Relaxed point defects in Zr5NbC5 (C2/m)

Each is one defect in a periodic cell, named by the atoms that it adds and removes. Nearby atoms may have rearranged, and its site needn't be the most stable one. Unless it was free, the lattice is the bulk crystal's, which may come from another functional.

F in place of one C atom (C29FNb6Zr30), relaxed in PBEsol:
66
Lattice="-3.0843 6.935 -6.2135 -3.0843 -6.935 -6.2135 -4.1465 0 12.4273" pbc="T T T"
C -5.175 -0.004 -10.326
Zr -6.073 -2.323 -7.268
C -6.216 0.008 -7.301
Zr -6.025 2.312 -7.198
Zr -3.085 -2.301 -6.199
Zr -3.085 6.925 -6.199
Zr -5.254 0.012 -5.159
C -5.127 2.312 -5.179
C -5.11 -2.32 -5.126
Zr -7.202 -2.306 -4.078
C -2.091 -2.307 -4.113
C -7.234 0.01 -4.129
Zr -7.213 2.312 -4.076
C -2.063 2.312 -4.12
F -4.121 -4.623 -3.107
Nb -4.121 -2.058 -3.107
C -4.121 0.005 -3.107
Nb -4.121 2.312 -3.107
C -4.121 4.618 -3.107
Nb -4.121 6.682 -3.107
C -6.151 -2.307 -2.1
Zr -6.224 0.021 -2.129
C -6.179 2.312 -2.093
Zr -8.171 -2.301 -1.063
C -3.132 -2.32 -1.088
C -8.27 -0.001 -1.058
Zr -2.988 0.012 -1.055
Zr -8.17 2.312 -1.063
C -3.115 2.312 -1.035
Zr -5.157 -2.301 -0.015
Zr -5.181 2.312 0
Zr -5.157 6.925 -0.015
Zr -2.217 2.312 0.984
C -7.203 -2.311 1.058
Zr -2.169 -2.323 1.055
Zr -7.301 -0.01 1.063
C -2.026 0.008 1.088
C -7.225 2.312 1.075
Zr -9.249 -2.333 2.13
C -4.15 -2.321 2.084
Zr -4.117 -0.005 2.135
Zr -9.191 2.312 2.111
C -4.142 2.312 2.088
C -6.194 -4.623 3.107
Nb -6.194 -2.311 3.107
C -6.194 -0.006 3.107
Nb -6.194 2.312 3.107
C -6.194 4.63 3.107
C -8.239 -2.321 4.13
Zr -3.139 -2.333 4.084
Zr -8.271 -0.005 4.079
C -3.067 -0.004 4.113
C -8.246 2.312 4.126
Zr -3.197 2.312 4.103
C -5.163 2.312 5.139
C -5.185 -2.311 5.156
Zr -5.087 -0.01 5.151
Zr -7.208 2.312 6.214
Zr -4.217 -2.301 7.277
C -4.119 -0.001 7.272
Zr -4.219 2.312 7.277
Zr -6.165 0.021 8.343
Nb -3.11 0 9.32
Zr -5.187 -2.306 10.292
C -5.154 0.01 10.343
Zr -5.176 2.312 10.29
